Relaxed structures from a DFT study of an ordered monolayer of the amine C6H7N (R-NH2 → RNH2*, R = phenyl) on bare Co(0001)

They can include metastable forms, forms that only their symmetry keeps from distorting, and reference structures, such as a clean host or a free molecule. Many lattices were held, and may come from another functional. Learned potentials proposed many of the starting structures, and made any amorphous part.

A slab (12 C, 32 Co, 14 H and 2 N atoms, net moment 52 μB), relaxed in rev-vdW-DF2 with the first 16 atoms held:
60
Lattice="-9.8533 0 0 0 -4.2666 0 0 0 30" pbc="T T F"
Co -7.39 -2.844 1
Co -4.927 -2.844 1
Co -2.463 -2.844 1
Co 0 -2.844 1
Co -8.622 -0.711 1
Co -6.158 -0.711 1
Co -3.695 -0.711 1
Co -1.232 -0.711 1
Co -8.622 -3.555 3.001
Co -6.158 -3.555 3.001
Co -3.695 -3.555 3.001
Co -1.232 -3.555 3.001
Co -7.39 -1.422 3.001
Co -4.927 -1.422 3.001
Co -2.463 -1.422 3.001
Co 0 -1.422 3.001
Co -7.411 -2.844 5.046
Co -4.908 -2.845 5.047
Co -2.484 -2.842 5.045
Co -8.622 -0.68 5.048
Co -6.16 -0.708 5.01
Co -1.23 -0.706 5.008
Co -9.833 -2.844 5.05
Co -3.696 -0.677 5.052
Co -6.164 -3.553 6.936
Co -1.241 -3.555 6.937
Co -7.38 -1.418 6.934
Co -4.944 -1.423 6.933
Co -2.454 -1.415 6.935
Co -0.022 -1.407 6.933
Co -8.625 -3.563 7.157
Co -3.697 -3.53 7.161
H -1.792 -2.107 9.163
H -6.734 -0.733 9.152
N -3.839 -3.8 9.322
N -8.775 -3.297 9.317
H -8.446 -2.316 9.308
H -3.481 -0.504 9.298
H -4.852 -3.884 9.475
H -9.792 -3.244 9.461
C -2.143 -2.25 10.201
C -7.079 -0.584 10.192
C -8.157 -3.998 10.425
C -3.229 -3.095 10.431
H -5.619 -1.913 11.06
H -0.679 -0.929 11.073
C -1.526 -1.591 11.267
C -6.46 -1.243 11.257
C -8.613 -3.811 11.737
C -3.695 -3.273 11.74
H -4.533 -3.949 11.927
H -9.446 -3.128 11.926
C -1.984 -1.775 12.572
C -6.906 -1.051 12.564
C -3.076 -2.615 12.805
C -7.99 -0.201 12.8
H -6.419 -1.572 13.392
H -1.497 -1.254 13.402
H -3.445 -2.771 13.822
H -8.35 -0.037 13.819

A slab (12 C, 32 Co, 14 H and 2 N atoms, net moment 52.4 μB), relaxed in rev-vdW-DF2 with the first 16 atoms held:
60
Lattice="-1.2317 6.3999 0 -6.1583 -2.1333 0 0 0 30" pbc="T T F"
Co -6.158 -0.711 1
Co -3.695 -0.711 1
Co -4.927 1.422 1
Co -2.463 1.422 1
Co -6.158 3.556 1
Co -3.695 3.555 1
Co -1.232 3.555 1
Co -2.463 5.689 1
Co -4.927 -1.422 3.001
Co -6.158 0.711 3.001
Co -3.695 0.711 3.001
Co -1.232 0.711 3.001
Co -4.927 2.844 3.001
Co -2.463 2.844 3.001
Co -3.695 4.978 3.001
Co -1.232 4.978 3.001
Co -6.159 -0.713 5.013
Co -6.172 3.541 5.05
Co -3.695 3.558 5.009
Co -1.226 3.574 5.045
Co -3.69 -0.69 5.054
Co -4.902 1.41 5.056
Co -2.475 1.404 5.051
Co -2.438 5.674 5.062
Co -4.941 -1.422 6.946
Co -6.174 0.691 6.929
Co -2.476 2.845 6.931
Co -4.921 2.863 6.936
Co -3.714 4.973 6.943
Co -1.227 0.716 6.95
Co -3.687 0.724 7.166
Co -1.212 4.957 7.155
H -5.408 4.027 9.236
H -2.342 5.418 9.247
N -4.091 0.832 9.304
H -1.436 1.244 9.281
H -4.899 1.474 9.315
N -1.532 4.779 9.33
H -4.498 -0.113 9.39
H -1.931 3.84 9.472
C -1.864 1.26 10.296
C -5.725 3.8 10.268
C -3.243 1.106 10.453
C -6.875 3.029 10.463
H -4.102 4.87 11.206
H -6.128 -0.595 11.288
C -1.051 1.448 11.417
C -4.995 4.26 11.368
C -3.804 1.186 11.732
C -1.099 4.813 11.765
H -4.887 1.102 11.853
H -1.989 4.197 11.92
C -1.607 1.497 12.696
C -5.403 3.95 12.667
C -2.99 1.379 12.849
C -6.525 3.141 12.86
H -4.835 4.324 13.523
H -0.962 1.635 13.568
H -3.443 1.436 13.843
H -6.846 2.877 13.872

A slab (12 C, 32 Co, 14 H and 2 N atoms, net moment 52.5 μB), relaxed in rev-vdW-DF2 with the first 16 atoms held:
60
Lattice="0 8.5332 0 -4.9267 0 0 0 0 30" pbc="T T F"
Co -2.463 1.422 1
Co 0 1.422 1
Co -3.695 3.555 1
Co -1.232 3.555 1
Co -2.463 5.689 1
Co 0 5.689 1
Co -3.695 7.822 1
Co -1.232 7.822 1
Co -3.695 0.711 3.001
Co -1.232 0.711 3.001
Co -2.463 2.844 3.001
Co 0 2.844 3.001
Co -3.695 4.978 3.001
Co -1.232 4.978 3.001
Co -2.463 7.111 3.001
Co 0 7.111 3.001
Co -2.467 1.439 5.047
Co 0 1.42 5.013
Co -3.682 3.549 5.048
Co -1.246 3.548 5.045
Co -2.461 5.687 5.016
Co 0 5.703 5.047
Co -3.71 7.813 5.043
Co -1.217 7.815 5.049
Co -3.711 0.704 6.943
Co -1.245 0.72 6.944
Co -0.013 2.837 6.935
Co -3.7 4.982 6.945
Co -1.238 4.973 6.945
Co -2.479 7.116 6.935
Co -2.452 2.858 7.124
Co -4.916 7.095 7.122
H -3.295 1.973 9.124
H -0.82 8.001 9.124
N -2.869 2.902 9.281
H -3.651 3.566 9.349
H -1.193 6.411 9.346
N -0.404 7.067 9.279
H -0.605 1.553 9.715
H -3.066 8.414 9.721
C -2.089 2.912 10.478
C -4.55 7.05 10.476
C -0.949 2.109 10.597
C -3.41 7.852 10.6
H -3.392 4.314 11.471
H -0.929 5.645 11.462
C -2.511 3.677 11.571
C -0.047 6.28 11.565
C -0.286 2.025 11.823
C -2.747 7.93 11.826
H -1.873 0.041 11.926
H -4.339 1.38 11.92
C -1.843 3.591 12.792
C -4.306 6.36 12.787
C -0.736 2.751 12.929
C -3.198 7.198 12.928
H -2.201 4.183 13.64
H -4.665 5.766 13.632
H -0.214 2.669 13.885
H -2.675 7.275 13.884

A slab (32 Co atoms, net moment 53 μB), relaxed in rev-vdW-DF2 with the first 16 atoms held:
32
Lattice="0 8.5332 0 -4.9267 0 0 0 0 30" pbc="T T F"
Co -2.463 1.422 1
Co 0 1.422 1
Co -3.695 3.555 1
Co -1.232 3.555 1
Co -2.463 5.689 1
Co 0 5.689 1
Co -3.695 7.822 1
Co -1.232 7.822 1
Co -3.695 0.711 3.001
Co -1.232 0.711 3.001
Co -2.463 2.844 3.001
Co 0 2.844 3.001
Co -3.695 4.978 3.001
Co -1.232 4.978 3.001
Co -2.463 7.111 3.001
Co 0 7.111 3.001
Co -4.926 1.42 5.044
Co -2.462 1.419 5.044
Co -3.694 3.553 5.044
Co -1.231 3.553 5.044
Co -4.926 5.686 5.044
Co -2.463 5.686 5.044
Co -3.694 7.819 5.044
Co -1.231 7.819 5.044
Co -3.694 0.707 6.982
Co -1.231 0.708 6.982
Co -4.926 2.841 6.982
Co -2.462 2.841 6.983
Co -3.694 4.974 6.982
Co -1.231 4.974 6.983
Co -4.925 7.107 6.983
Co -2.462 7.107 6.982

A slab (12 C, 40 Co, 14 H and 2 N atoms, net moment 65.1 μB), relaxed in rev-vdW-DF2 with the first 20 atoms held:
68
Lattice="-12.3166 0 0 0 -4.2666 0 0 0 30" pbc="T T F"
Co -9.853 -2.844 1
Co -7.39 -2.844 1
Co -4.927 -2.844 1
Co -2.463 -2.844 1
Co 0 -2.844 1
Co -11.085 -0.711 1
Co -8.622 -0.711 1
Co -6.158 -0.711 1
Co -3.695 -0.711 1
Co -1.232 -0.711 1
Co -11.085 -3.555 3.001
Co -8.622 -3.555 3.001
Co -6.158 -3.555 3.001
Co -3.695 -3.555 3.001
Co -1.232 -3.555 3.001
Co -9.853 -1.422 3.001
Co -7.39 -1.422 3.001
Co -4.927 -1.422 3.001
Co -2.463 -1.422 3.001
Co 0 -1.422 3.001
Co -2.46 -2.853 5.028
Co -11.085 -0.71 5.048
Co -8.621 -0.729 5.024
Co -6.163 -0.704 5.046
Co -3.692 -0.725 5.02
Co -1.232 -0.728 5.028
Co -12.296 -2.872 5.057
Co -9.871 -2.87 5.054
Co -7.375 -2.864 5.057
Co -4.948 -2.864 5.052
Co -3.677 -3.556 6.946
Co -9.83 -1.433 6.945
Co -4.899 -1.407 6.933
Co -0.018 -1.435 6.943
Co -8.613 -3.564 6.961
Co -1.255 -3.568 6.963
Co -7.405 -1.416 6.956
Co -2.47 -1.427 6.974
Co -11.09 -3.584 7.118
Co -6.155 -3.556 7.129
H -5.955 -2.136 9.173
N -11.041 -3.518 9.262
N -5.859 -3.151 9.324
H -1.37 -3.179 9.32
H -4.859 -3.372 9.388
H -11.155 -2.499 9.361
H -10.067 -3.749 9.492
C -1.007 -3.922 10.045
H -8.287 -2.334 9.979
C -11.957 -4.203 10.125
C -6.603 -3.595 10.447
C -7.885 -3.076 10.68
C -1.893 -0.27 10.927
H -2.956 -0.028 10.862
C -11.491 -0.852 11.078
H -10.416 -1.043 11.157
H -5.058 -0.66 11.165
C -6.057 -0.251 11.348
C -8.586 -3.454 11.824
C -1.433 -1.168 11.893
H -9.571 -3.023 12.021
C -0.07 -1.464 11.959
C -6.772 -0.633 12.484
H -2.133 -1.649 12.58
H -12.016 -2.179 12.698
C -8.037 -0.097 12.732
H -6.339 -1.36 13.174
H -8.594 -0.391 13.625

A slab (12 C, 40 Co, 14 H and 2 N atoms, net moment 65.4 μB), relaxed in rev-vdW-DF2 with the first 20 atoms held:
68
Lattice="-7.39 -4.2666 0 1.2317 -6.3999 0 0 0 30" pbc="T T F"
Co -6.158 -9.244 1
Co -4.927 -7.111 1
Co -2.463 -7.111 1
Co -6.158 -4.978 1
Co -3.695 -4.978 1
Co -1.232 -4.978 1
Co -4.927 -2.844 1
Co -2.463 -2.844 1
Co 0 -2.844 1
Co -1.232 -0.711 1
Co -6.158 -7.822 3.001
Co -3.695 -7.822 3.001
Co -4.927 -5.689 3.001
Co -2.463 -5.689 3.001
Co 0 -5.689 3.001
Co -6.158 -3.555 3.001
Co -3.695 -3.555 3.001
Co -1.232 -3.555 3.001
Co -2.463 -1.422 3.001
Co 0 -1.422 3.001
Co -3.712 -9.247 5.042
Co -4.929 -7.1 5.023
Co -0.017 -7.114 5.042
Co -3.693 -4.975 5.023
Co -1.234 -4.967 5.024
Co 0.002 -2.841 5.023
Co -6.142 -9.249 5.056
Co -2.446 -7.116 5.056
Co -6.16 -4.95 5.057
Co -2.465 -2.816 5.057
Co -3.715 -7.804 6.941
Co -0.02 -5.671 6.942
Co -3.694 -3.572 6.941
Co 0 -1.439 6.941
Co -6.172 -7.799 6.967
Co -4.919 -5.703 6.967
Co -2.477 -5.665 6.967
Co -1.224 -3.57 6.967
Co -4.919 -9.945 7.113
Co -1.225 -7.812 7.114
N -1.45 -7.944 9.238
N -6.375 -3.681 9.237
H -6.083 -9.672 9.324
H -2.388 -7.532 9.323
H -6.476 -4.7 9.322
H -2.787 -2.563 9.325
C -4.272 -9.57 10.235
C -0.578 -7.435 10.236
H -5.252 -7.647 10.307
H -1.555 -5.511 10.309
H -4.321 -4.973 10.329
H -0.63 -2.841 10.327
C -4.468 -8.277 10.741
C -0.771 -6.142 10.742
C -4.481 -3.976 10.753
C -0.787 -1.843 10.752
C -3.685 -7.824 11.805
C 0.014 -5.691 11.805
C -3.704 -3.511 11.817
C -0.008 -1.38 11.815
H -3.852 -6.821 12.208
H -6.612 -6.287 12.227
H -0.151 -4.688 12.21
H -2.917 -4.15 12.229
C -2.694 -8.641 12.357
C 1.004 -6.51 12.356
H -5.769 -10.416 13.182
H -2.079 -8.279 13.184

A slab (12 C, 40 Co, 14 H and 2 N atoms, net moment 65.5 μB), relaxed in rev-vdW-DF2 with the first 20 atoms held:
68
Lattice="-7.39 -4.2666 0 1.2317 -6.3999 0 0 0 30" pbc="T T F"
Co -6.158 -9.244 1
Co -4.927 -7.111 1
Co -2.463 -7.111 1
Co -6.158 -4.978 1
Co -3.695 -4.978 1
Co -1.232 -4.978 1
Co -4.927 -2.844 1
Co -2.463 -2.844 1
Co 0 -2.844 1
Co -1.232 -0.711 1
Co -6.158 -7.822 3.001
Co -3.695 -7.822 3.001
Co -4.927 -5.689 3.001
Co -2.463 -5.689 3.001
Co 0 -5.689 3.001
Co -6.158 -3.555 3.001
Co -3.695 -3.555 3.001
Co -1.232 -3.555 3.001
Co -2.463 -1.422 3.001
Co 0 -1.422 3.001
Co -6.165 -9.236 5.027
Co -3.694 -9.239 5.026
Co -4.928 -7.109 5.023
Co -6.178 -4.979 5.049
Co -3.682 -4.977 5.048
Co -2.468 -2.833 5.024
Co -2.463 -7.082 5.061
Co -1.249 -4.985 5.053
Co 0.001 -2.823 5.054
Co -1.216 -0.718 5.054
Co -4.919 -5.687 6.93
Co -1.228 -3.545 6.946
Co -4.915 -9.938 6.955
Co -6.147 -7.84 6.963
Co -3.705 -7.82 6.972
Co 0.019 -5.676 6.951
Co -3.705 -3.529 6.958
Co -2.467 -1.426 6.96
Co -2.475 -5.675 7.123
Co 0 -1.433 7.135
H -6.023 -5.934 9.26
N -7.018 -5.671 9.297
N -2.333 -5.576 9.278
H -1.593 -4.861 9.327
H -7.062 -4.655 9.432
H -1.906 -6.49 9.464
H -3.701 -3.281 9.476
H -6.514 -8.168 10.076
C -3.382 -5.293 10.209
C -4.004 -4.039 10.211
C -0.299 -2.108 10.333
C 0.086 -3.416 10.661
H -0.345 -6.849 10.838
H -4.254 -9.183 11.142
H -3.282 -7.24 11.13
C -3.776 -6.264 11.137
C -1.302 -1.48 11.08
C -4.995 -3.76 11.154
C -0.501 -4.057 11.754
H -0.166 -5.059 12.035
C -4.76 -5.974 12.085
C -5.369 -4.717 12.103
C -1.895 -2.133 12.16
C -1.494 -3.425 12.508
H -2.668 -1.624 12.742
H -5.056 -6.736 12.81
H -6.144 -4.493 12.84
H -1.955 -3.937 13.355

A slab (6 C, 24 Co, 7 H and 1 N atoms, net moment 38.8 μB), relaxed in rev-vdW-DF2 with the first 12 atoms held:
38
Lattice="-7.39 0 0 0 -4.2666 0 0 0 30" pbc="T T F"
Co -4.927 -2.844 1
Co -2.463 -2.844 1
Co 0 -2.844 1
Co -6.158 -0.711 1
Co -3.695 -0.711 1
Co -1.232 -0.711 1
Co -6.158 -3.555 3.001
Co -3.695 -3.555 3.001
Co -1.232 -3.555 3.001
Co -4.927 -1.422 3.001
Co -2.463 -1.422 3.001
Co 0 -1.422 3.001
Co -7.388 -2.85 5.025
Co -4.928 -2.85 5.031
Co -2.464 -2.828 5.05
Co -6.157 -0.711 5.031
Co -3.677 -0.725 5.057
Co -1.251 -0.724 5.054
Co -3.711 -3.552 6.945
Co -1.206 -3.55 6.941
Co -6.164 -3.558 6.979
Co -7.372 -1.423 6.957
Co -4.947 -1.426 6.968
Co -2.462 -1.428 7.12
N -2.341 -1.229 9.263
H -2.488 -0.211 9.323
H -1.348 -1.41 9.449
H -4.992 -1.013 9.38
C -4.578 -1.707 10.125
C -3.196 -1.916 10.184
C -5.415 -2.342 11.04
H -6.493 -2.164 10.985
H -1.579 -2.923 11.21
C -2.663 -2.774 11.154
C -4.889 -3.191 12.017
C -3.51 -3.41 12.066
H -5.547 -3.693 12.728
H -3.089 -4.083 12.816

A slab (6 C, 24 Co, 7 H and 1 N atoms, net moment 38.4 μB), relaxed in rev-vdW-DF2 with the first 12 atoms held:
38
Lattice="-7.39 0 0 0 -4.2666 0 0 0 30" pbc="T T F"
Co -4.927 -2.844 1
Co -2.463 -2.844 1
Co 0 -2.844 1
Co -6.158 -0.711 1
Co -3.695 -0.711 1
Co -1.232 -0.711 1
Co -6.158 -3.555 3.001
Co -3.695 -3.555 3.001
Co -1.232 -3.555 3.001
Co -4.927 -1.422 3.001
Co -2.463 -1.422 3.001
Co 0 -1.422 3.001
Co -7.372 -2.855 5.039
Co -2.478 -2.855 5.035
Co -6.157 -0.696 5.041
Co -3.698 -0.694 5.038
Co -1.227 -0.718 5.001
Co -4.924 -2.847 5.069
Co -1.217 -3.572 6.938
Co -2.43 -1.446 6.915
Co -0.025 -1.442 6.932
Co -4.934 -1.402 6.951
Co -3.663 -3.556 7.09
Co -6.173 -3.547 7.086
H -4.896 -1.449 8.691
C -4.812 -0.304 8.772
C -3.482 -4.111 9.13
H -2.65 -0.563 9.06
H -6.919 -0.208 9.376
C -5.943 -3.986 9.46
H -1.358 -2.74 9.684
C -3.317 -3.09 10.12
C -5.726 -3.038 10.462
N -2.03 -2.718 10.46
C -4.44 -2.577 10.782
H -6.579 -2.658 11.033
H -1.943 -1.882 11.037
H -4.309 -1.816 11.557

A slab (6 C, 24 Co, 7 H and 1 N atoms, net moment 39.5 μB), relaxed in rev-vdW-DF2 with the first 12 atoms held:
38
Lattice="-1.2317 6.3999 0 -4.9267 0 0 0 0 30" pbc="T T F"
Co -4.927 1.422 1
Co -2.463 1.422 1
Co -3.695 3.555 1
Co -1.232 3.555 1
Co -4.927 5.689 1
Co -2.463 5.689 1
Co -3.695 0.711 3.001
Co -1.232 0.711 3.001
Co -4.927 2.844 3.001
Co -2.463 2.844 3.001
Co -3.695 4.978 3.001
Co -1.232 4.978 3.001
Co -4.928 1.421 5.028
Co -2.457 1.415 5.03
Co -3.692 3.549 5.025
Co -1.23 3.572 5.06
Co -4.94 5.678 5.053
Co -2.445 5.678 5.056
Co -3.687 4.972 6.944
Co -3.682 0.719 6.955
Co -1.235 0.723 6.97
Co -4.917 2.82 6.958
Co -2.469 2.826 6.97
Co -1.234 4.974 7.118
N -1.05 5.001 9.246
H -5.231 4.303 9.372
H -5.56 5.923 9.42
H -2.203 2.639 9.65
C -2.141 4.746 10.132
C -2.633 3.44 10.265
H -1.114 0.408 10.745
C -2.721 5.786 10.866
C -3.668 3.177 11.163
H -4.043 2.154 11.261
C -3.754 5.513 11.767
C -4.226 4.207 11.929
H -4.183 6.327 12.357
H -5.032 3.996 12.634
